Relaxed crystal structures

Hf10RuSb5 (I422), relaxed in r2SCAN:
{"group": "I422", "cell": {"a": 10.97, "c": 5.589}, "sites": [["Hf", "4c", 0, 0.5, 0], ["Hf", "16k", 0.075, 0.2166, 0.2438], ["Ru", "2a", 0, 0, 0], ["Sb", "2b", 0, 0, 0.5], ["Sb", "8j", 0.1641, 0.6641, 0.25]]}

Hf4SbTe (P4/nmm), relaxed in r2SCAN:
{"group": "P4/nmm", "origin": 1, "cell": {"a": 4.163, "c": 15.162}, "sites": [["Hf", "4f", 0, 0, 0.2513], ["Hf", "2c", 0, 0.5, 0.9182], ["Hf", "2c", 0, 0.5, 0.5816], ["Sb", "2c", 0, 0.5, 0.1087], ["Te", "2c", 0, 0.5, 0.3919]]}

Hf2Te (I4/mmm), relaxed in r2SCAN:
{"group": "I4/mmm", "cell": {"a": 4.185, "c": 14.988}, "sites": [["Hf", "4c", 0, 0.5, 0], ["Hf", "4e", 0, 0, 0.3344], ["Te", "4e", 0, 0, 0.1426]]}

YHf3Sb2 (P4/nmm), relaxed in r2SCAN:
{"group": "P4/nmm", "origin": 1, "cell": {"a": 4.233, "c": 15.778}, "sites": [["Hf", "4f", 0, 0, 0.2363], ["Hf", "2c", 0, 0.5, 0.9188], ["Y", "2c", 0, 0.5, 0.5769], ["Sb", "2c", 0, 0.5, 0.1021], ["Sb", "2c", 0, 0.5, 0.3762]]}

Hf2GeSb (Cmcm), relaxed in r2SCAN:
{"group": "Cmcm", "cell": {"a": 3.818, "b": 22.453, "c": 3.872}, "sites": [["Hf", "4c", 0, 0.4352, 0.25], ["Hf", "4c", 0, 0.1571, 0.25], ["Ge", "4c", 0, 0.039, 0.25], ["Sb", "4c", 0, 0.3013, 0.25]]}

Hf2GeSb (P63/mmc), relaxed in r2SCAN:
{"group": "P6_3/mmc", "cell": {"a": 3.924, "c": 13.189}, "sites": [["Hf", "4f", "1/3", "2/3", 0.6099], ["Ge", "2a", 0, 0, 0], ["Sb", "2c", "1/3", "2/3", 0.25]]}

Hf2RuSb2 (P-4m2), relaxed in r2SCAN:
{"group": "P-4m2", "cell": {"a": 4.299, "c": 6.174}, "sites": [["Ru", "1a", 0, 0, 0], ["Hf", "2g", 0, 0.5, 0.2634], ["Sb", "2g", 0, 0.5, 0.7413]]}

Hf2NbSb2 (I4/mmm), relaxed in r2SCAN:
{"group": "I4/mmm", "cell": {"a": 3.994, "c": 27.445}, "sites": [["Nb", "4c", 0, 0.5, 0], ["Sb", "4e", 0, 0, 0.0765], ["Hf", "4e", 0, 0, 0.4013], ["Hf", "4e", 0, 0, 0.1795], ["Sb", "4e", 0, 0, 0.2926]]}

Hf2NbSb2 (P4/nmm), relaxed in r2SCAN:
{"group": "P4/nmm", "origin": 1, "cell": {"a": 3.956, "c": 13.906}, "sites": [["Nb", "2a", 0, 0, 0], ["Sb", "2c", 0, 0.5, 0.1514], ["Hf", "2c", 0, 0.5, 0.7949], ["Hf", "2c", 0, 0.5, 0.3565], ["Sb", "2c", 0, 0.5, 0.5816]]}

Hf2TaSb2 (I4/mmm), relaxed in r2SCAN:
{"group": "I4/mmm", "cell": {"a": 4.021, "c": 27.121}, "sites": [["Ta", "4c", 0, 0.5, 0], ["Sb", "4e", 0, 0, 0.0769], ["Hf", "4e", 0, 0, 0.4046], ["Hf", "4e", 0, 0, 0.1805], ["Sb", "4e", 0, 0, 0.2943]]}

Hf3Nb2Sb3 (P4/nmm), relaxed in r2SCAN:
{"group": "P4/nmm", "origin": 1, "cell": {"a": 4.066, "c": 20.907}, "sites": [["Nb", "4f", 0, 0, 0.1778], ["Hf", "2c", 0, 0.5, 0.9398], ["Hf", "2c", 0, 0.5, 0.7004], ["Hf", "2c", 0, 0.5, 0.412], ["Sb", "2c", 0, 0.5, 0.0777], ["Sb", "2c", 0, 0.5, 0.2773], ["Sb", "2c", 0, 0.5, 0.5585]]}

Hf3Nb2Sb3 (P4/nmm), relaxed in r2SCAN:
{"group": "P4/nmm", "origin": 1, "cell": {"a": 3.984, "c": 21.529}, "sites": [["Nb", "4f", 0, 0, 0.1792], ["Hf", "2c", 0, 0.5, 0.9487], ["Hf", "2c", 0, 0.5, 0.3094], ["Hf", "2c", 0, 0.5, 0.5911], ["Sb", "2c", 0, 0.5, 0.0817], ["Sb", "2c", 0, 0.5, 0.7232], ["Sb", "2c", 0, 0.5, 0.4469]]}

Hf3Nb2Sb3 (P4/mmm), relaxed in r2SCAN:
{"group": "P4/mmm", "cell": {"a": 4.158, "c": 10.161}, "sites": [["Nb", "2f", 0, 0.5, 0], ["Sb", "2g", 0, 0, 0.2064], ["Hf", "2h", 0.5, 0.5, 0.221], ["Hf", "1b", 0, 0, 0.5], ["Sb", "1d", 0.5, 0.5, 0.5]]}

Hf3Nb2Sb3 (C2/m), relaxed in r2SCAN:
{"group": "I2/m", "cell": {"a": 10.824, "b": 5.554, "c": 10.896, "beta": 90.19}, "sites": [["Nb", "4h", 0.5, 0.2446, 0], ["Nb", "4i", 0.0737, 0, 0.2242], ["Hf", "4i", 0.774, 0, 0.0762], ["Hf", "4i", 0.7278, 0, 0.5789], ["Hf", "4i", 0.4271, 0, 0.7264], ["Sb", "4g", 0, 0.2491, 0], ["Sb", "4i", 0.1635, 0, 0.6633], ["Sb", "4i", 0.3323, 0, 0.164]]}

Hf5Sb3 (I4/mcm), relaxed in r2SCAN:
{"group": "I4/mcm", "cell": {"a": 10.993, "c": 5.689}, "sites": [["Hf", "4b", 0, 0.5, 0.25], ["Hf", "16k", 0.075, 0.2239, 0], ["Sb", "4a", 0, 0, 0.25], ["Sb", "8h", 0.1658, 0.6658, 0]]}

Hf3Nb2Sb3 (I4cm), relaxed in r2SCAN:
{"group": "I4cm", "cell": {"a": 7.234, "c": 12.724}, "sites": [["Hf", "4a", 0, 0, 0], ["Hf", "8c", 0.1528, 0.6528, 0.17], ["Nb", "8c", 0.145, 0.645, 0.8485], ["Sb", "4a", 0, 0, 0.259], ["Sb", "8c", 0.3518, 0.8518, 0.0062]]}
